Relaxed structures from a DFT study of CF4 adsorbed on hydroxylated bixbyite Y2O3(111), with 3.1 bridging OH per nm²

They can include metastable forms and reference structures, such as a clean host or a free molecule. Learned potentials proposed many of the starting structures, and made any amorphous part.

A slab (CF4H12O78Y48), relaxed in r2SCAN+rVV10 with the first 49 atoms held:
143
Lattice="14.9658 0 0 -7.4829 12.9608 0 0 0 28" pbc="T T F"
H -1.825 3.313 5.002
H 5.525 9.718 5.001
H -3.696 12.884 5
H 0.259 6.599 5.153
H -1.896 9.438 5.152
H 1.629 9.884 5.155
O -1.912 3.443 5.949
O 5.454 9.578 5.948
O -3.539 12.895 5.947
O 0.044 6.606 6.089
O -1.782 9.615 6.089
O 1.737 9.692 6.09
O 3.625 6.319 6.573
O -3.821 6.657 6.573
O 0.195 12.936 6.573
O 10.947 0.073 6.771
O 9.253 3.142 6.771
O 2.075 3.438 6.77
O 5.58 3.372 6.772
O 7.615 6.438 6.772
O 9.425 9.44 6.77
Y -1.958 5.545 7.085
Y 3.656 8.487 7.086
Y -1.699 11.879 7.085
Y 3.739 2.058 7.239
Y 7.326 2.067 7.162
Y 11.31 2.204 7.24
Y 9.509 5.306 7.162
Y 5.612 5.577 7.162
Y 7.397 8.688 7.24
Y 1.765 5.472 7.426
Y -0.001 8.637 7.362
Y -3.624 8.691 7.426
Y 1.857 11.748 7.427
Y 0.221 2.395 7.503
Y -5.519 11.567 7.505
Y 5.295 11.95 7.504
O 1.839 0.818 7.775
O 13.335 1.179 7.775
O 7.274 10.954 7.776
O 5.481 0.798 8.087
O 11.531 4.343 8.086
O -0.264 4.528 8.118
O 5.435 7.81 8.087
O 3.69 10.464 8.118
O -3.429 10.92 8.118
O -1.657 7.545 8.301
O 1.773 7.75 8.301
O -0.12 10.617 8.302
O 7.572 2.312 9.308
O 5.703 5.241 9.307
O 9.173 5.393 9.307
O 11.027 1.927 9.478
O 3.64 2.442 9.477
O 7.78 8.581 9.477
O 2.043 5.156 9.644
O -4.037 8.607 9.644
O 1.992 12.15 9.643
O 0.229 2.149 9.734
O -5.736 11.683 9.735
O 5.505 12.081 9.734
Y 2.101 0.945 10.112
Y 13.094 1.343 10.112
Y 7.252 10.663 10.112
Y 5.616 1.34 10.189
Y 10.993 4.189 10.189
Y 5.838 7.42 10.188
Y 0.003 4.323 10.326
Y -3.742 10.79 10.326
Y 3.736 10.801 10.323
Y 7.482 4.316 10.359
Y 9.13 1.215 10.487
Y 3.972 4.44 10.485
Y 1.876 7.29 10.535
Y 9.345 7.294 10.483
Y -2.105 7.686 10.539
Y 0.228 10.936 10.534
O -0.229 6.488 10.913
O 1.976 9.519 10.907
O -1.749 9.908 10.91
O 4.025 0.021 11.011
O 12.93 3.471 11.011
O 5.49 9.458 11.009
O 7.187 0.061 11.188
O 11.318 6.189 11.189
O 3.946 6.7 11.185
O 5.785 3.228 11.392
O 9.274 3.391 11.392
O 7.388 6.329 11.39
O 7.616 10.982 12.349
O 13.182 0.866 12.351
O 1.642 1.105 12.35
O 0.271 4.125 12.535
O -4.044 10.655 12.537
O 3.772 11.132 12.531
O 9.535 0.828 12.585
O 3.435 4.283 12.582
O 9.473 7.837 12.576
O 1.647 7.457 12.843
O -1.844 7.812 12.872
O 0.202 10.649 12.851
Y 2.18 9.652 13.142
Y -1.962 10.024 13.147
Y -1.761 3.16 13.219
Y -0.207 6.246 13.154
Y 5.624 9.854 13.215
Y -3.868 12.901 13.217
Y 7.481 12.958 13.287
Y 3.655 6.428 13.42
Y -3.747 6.577 13.427
Y 0.087 12.908 13.423
Y 9.355 3.051 13.544
Y 5.449 3.327 13.543
Y 7.641 6.57 13.541
Y 11.318 0.146 13.572
Y 1.952 3.082 13.572
Y 9.173 9.719 13.569
O 7.348 2.191 13.925
O -2.066 5.2 13.883
O 9.389 5.262 13.924
O 5.709 5.494 13.923
O 4.011 8.569 13.878
O -1.946 12.152 13.876
O 3.81 1.966 14.098
O 11.354 2.313 14.099
O 7.277 8.669 14.092
O -0.049 2.032 14.564
O 5.743 11.9 14.564
O -5.7 11.98 14.562
O 1.898 5.208 14.702
O -3.978 8.679 14.723
O 2.022 11.983 14.706
H -0.282 2.041 15.496
H 5.85 11.691 15.496
H -5.575 12.175 15.495
H 1.811 5.34 15.65
F 0.146 7.723 15.566
H -3.843 8.698 15.673
H 1.96 11.857 15.657
F -1.085 9.495 15.785
C -0.697 8.367 16.379
F -1.738 7.606 16.627
F -0.07 8.664 17.498

A slab (CF4H12O78Y48), relaxed in r2SCAN+rVV10 with the first 49 atoms held:
143
Lattice="14.9658 0 0 -7.4829 12.9608 0 0 0 28" pbc="T T F"
H -1.825 3.313 5.002
H 5.525 9.718 5.001
H -3.696 12.884 5
H 0.259 6.599 5.153
H -1.896 9.438 5.152
H 1.629 9.884 5.155
O -1.912 3.443 5.949
O 5.454 9.578 5.948
O -3.539 12.895 5.947
O 0.044 6.606 6.089
O -1.782 9.615 6.089
O 1.737 9.692 6.09
O 3.625 6.319 6.573
O -3.821 6.657 6.573
O 0.195 12.936 6.573
O 10.947 0.073 6.771
O 9.253 3.142 6.771
O 2.075 3.438 6.77
O 5.58 3.372 6.772
O 7.615 6.438 6.772
O 9.425 9.44 6.77
Y -1.958 5.545 7.085
Y 3.656 8.487 7.086
Y -1.699 11.879 7.085
Y 3.739 2.058 7.239
Y 7.326 2.067 7.162
Y 11.31 2.204 7.24
Y 9.509 5.306 7.162
Y 5.612 5.577 7.162
Y 7.397 8.688 7.24
Y 1.765 5.472 7.426
Y -0.001 8.637 7.362
Y -3.624 8.691 7.426
Y 1.857 11.748 7.427
Y 0.221 2.395 7.503
Y -5.519 11.567 7.505
Y 5.295 11.95 7.504
O 1.839 0.818 7.775
O 13.335 1.179 7.775
O 7.274 10.954 7.776
O 5.481 0.798 8.087
O 11.531 4.343 8.086
O -0.264 4.528 8.118
O 5.435 7.81 8.087
O 3.69 10.464 8.118
O -3.429 10.92 8.118
O -1.657 7.545 8.301
O 1.773 7.75 8.301
O -0.12 10.617 8.302
O 7.573 2.314 9.307
O 5.705 5.243 9.307
O 9.174 5.396 9.308
O 11.027 1.927 9.478
O 3.641 2.443 9.476
O 7.78 8.581 9.478
O 2.044 5.157 9.643
O -4.039 8.607 9.643
O 1.993 12.148 9.644
O 0.229 2.148 9.734
O -5.737 11.684 9.734
O 5.504 12.08 9.735
Y 2.102 0.945 10.111
Y 13.094 1.343 10.111
Y 7.252 10.663 10.113
Y 5.617 1.342 10.188
Y 10.994 4.189 10.188
Y 5.838 7.421 10.189
Y 0.006 4.321 10.326
Y -3.743 10.791 10.323
Y 3.734 10.798 10.326
Y 7.484 4.317 10.359
Y 9.13 1.215 10.485
Y 3.973 4.442 10.483
Y 1.875 7.291 10.539
Y 9.344 7.295 10.486
Y -2.106 7.686 10.533
Y 0.227 10.936 10.536
O -0.227 6.488 10.909
O 1.975 9.514 10.913
O -1.753 9.909 10.907
O 4.026 0.021 11.008
O 12.932 3.471 11.01
O 5.491 9.458 11.012
O 7.187 0.063 11.186
O 11.316 6.189 11.188
O 3.943 6.703 11.189
O 5.788 3.229 11.39
O 9.275 3.392 11.392
O 7.389 6.331 11.393
O 13.184 0.865 12.35
O 1.643 1.101 12.348
O 7.621 10.978 12.351
O 0.274 4.128 12.537
O -4.047 10.657 12.531
O 3.771 11.129 12.534
O 9.536 0.829 12.583
O 3.439 4.281 12.576
O 9.477 7.839 12.585
O 0.198 10.654 12.843
O 1.636 7.454 12.871
O -1.845 7.808 12.851
Y -0.221 6.246 13.146
Y -1.97 10.018 13.142
Y -1.759 3.156 13.217
Y 2.174 9.655 13.154
Y 5.623 9.851 13.219
Y -3.866 12.9 13.215
Y 7.483 12.956 13.286
Y 3.657 6.423 13.427
Y -3.743 6.578 13.423
Y 0.085 12.907 13.421
Y 9.356 3.051 13.543
Y 5.452 3.328 13.541
Y 7.643 6.572 13.544
Y 11.317 0.145 13.571
Y 1.959 3.08 13.569
Y 9.177 9.725 13.572
O 7.349 2.193 13.923
O -2.072 5.195 13.875
O 9.39 5.264 13.926
O 5.711 5.496 13.924
O 4.009 8.568 13.884
O -1.947 12.145 13.878
O 3.816 1.963 14.092
O 11.355 2.312 14.097
O 7.282 8.671 14.099
O -0.046 2.03 14.562
O 5.744 11.899 14.563
O -5.698 11.981 14.563
O 1.954 5.171 14.723
O -3.91 8.716 14.706
O 2.021 11.996 14.701
H -0.277 2.039 15.494
H 5.853 11.692 15.495
H -5.571 12.178 15.495
F 0.739 9.224 15.57
H 1.951 11.853 15.649
H 1.871 5.279 15.673
H -3.77 8.725 15.656
F -0.198 7.279 15.777
C 0.591 8.17 16.378
F 1.764 7.636 16.628
F 0.02 8.564 17.496

A slab (CF4H12O78Y48), relaxed in r2SCAN+rVV10 with the first 49 atoms held:
143
Lattice="14.9658 0 0 -7.4829 12.9608 0 0 0 28" pbc="T T F"
H -1.825 3.313 5.002
H 5.525 9.718 5.001
H -3.696 12.884 5
H 0.259 6.599 5.153
H -1.896 9.438 5.152
H 1.629 9.884 5.155
O -1.912 3.443 5.949
O 5.454 9.578 5.948
O -3.539 12.895 5.947
O 0.044 6.606 6.089
O -1.782 9.615 6.089
O 1.737 9.692 6.09
O 3.625 6.319 6.573
O -3.821 6.657 6.573
O 0.195 12.936 6.573
O 10.947 0.073 6.771
O 9.253 3.142 6.771
O 2.075 3.438 6.77
O 5.58 3.372 6.772
O 7.615 6.438 6.772
O 9.425 9.44 6.77
Y -1.958 5.545 7.085
Y 3.656 8.487 7.086
Y -1.699 11.879 7.085
Y 3.739 2.058 7.239
Y 7.326 2.067 7.162
Y 11.31 2.204 7.24
Y 9.509 5.306 7.162
Y 5.612 5.577 7.162
Y 7.397 8.688 7.24
Y 1.765 5.472 7.426
Y -0.001 8.637 7.362
Y -3.624 8.691 7.426
Y 1.857 11.748 7.427
Y 0.221 2.395 7.503
Y -5.519 11.567 7.505
Y 5.295 11.95 7.504
O 1.839 0.818 7.775
O 13.335 1.179 7.775
O 7.274 10.954 7.776
O 5.481 0.798 8.087
O 11.531 4.343 8.086
O -0.264 4.528 8.118
O 5.435 7.81 8.087
O 3.69 10.464 8.118
O -3.429 10.92 8.118
O -1.657 7.545 8.301
O 1.773 7.75 8.301
O -0.12 10.617 8.302
O 7.572 2.312 9.308
O 5.703 5.242 9.308
O 9.174 5.396 9.308
O 11.025 1.926 9.478
O 3.641 2.444 9.478
O 7.781 8.581 9.479
O 2.046 5.157 9.643
O -4.037 8.606 9.644
O 1.99 12.149 9.644
O 0.229 2.147 9.732
O -5.737 11.685 9.734
O 5.505 12.081 9.733
Y 2.101 0.946 10.111
Y 13.094 1.342 10.111
Y 7.253 10.664 10.112
Y 5.616 1.341 10.189
Y 10.993 4.189 10.189
Y 5.84 7.421 10.189
Y 0.005 4.32 10.323
Y -3.743 10.791 10.324
Y 3.733 10.801 10.322
Y 7.483 4.316 10.358
Y 9.13 1.214 10.489
Y 3.973 4.442 10.488
Y 1.877 7.293 10.536
Y 9.347 7.295 10.489
Y -2.103 7.684 10.536
Y 0.223 10.934 10.537
O -0.223 6.485 10.909
O 1.974 9.52 10.91
O -1.754 9.907 10.911
O 4.025 0.022 11.008
O 12.931 3.47 11.009
O 5.489 9.459 11.005
O 7.185 0.059 11.19
O 11.319 6.188 11.189
O 3.945 6.704 11.19
O 5.786 3.23 11.393
O 9.273 3.391 11.393
O 7.391 6.329 11.391
O 1.642 1.108 12.349
O 7.621 10.981 12.35
O 13.183 0.864 12.35
O 0.273 4.12 12.53
O -4.053 10.659 12.531
O 3.772 11.133 12.529
O 9.533 0.827 12.587
O 3.436 4.287 12.587
O 9.483 7.838 12.589
O 1.64 7.464 12.855
O -1.834 7.802 12.853
O 0.194 10.643 12.857
Y -0.205 6.239 13.147
Y 2.178 9.659 13.148
Y -1.979 10.013 13.15
Y -1.76 3.155 13.216
Y 5.624 9.855 13.209
Y -3.868 12.903 13.216
Y -7.483 12.958 13.287
Y 3.654 6.432 13.425
Y -3.736 6.576 13.424
Y 0.083 12.904 13.425
Y 9.355 3.05 13.545
Y 5.45 3.329 13.545
Y 7.644 6.567 13.539
Y 11.318 0.144 13.573
Y 1.952 3.082 13.572
Y 9.178 9.725 13.578
O 7.348 2.191 13.926
O -2.063 5.194 13.876
O 9.394 5.262 13.927
O 5.709 5.497 13.93
O 4.012 8.572 13.88
O -1.951 12.146 13.875
O 3.812 1.968 14.095
O 11.354 2.311 14.097
O 7.275 8.665 14.075
O -0.048 2.032 14.562
O 5.747 11.896 14.564
O -5.696 11.988 14.557
O 1.882 5.213 14.7
O -3.892 8.723 14.693
O 2.025 11.977 14.7
H -0.28 2.042 15.494
H 5.847 11.685 15.496
H -5.577 12.164 15.494
H 1.794 5.339 15.648
H -3.752 8.745 15.643
H 1.959 11.839 15.648
F 8.618 9.649 16.553
F 7.75 7.68 16.848
F 6.482 9.441 16.873
C 7.666 8.951 17.181
F 7.862 9.073 18.489
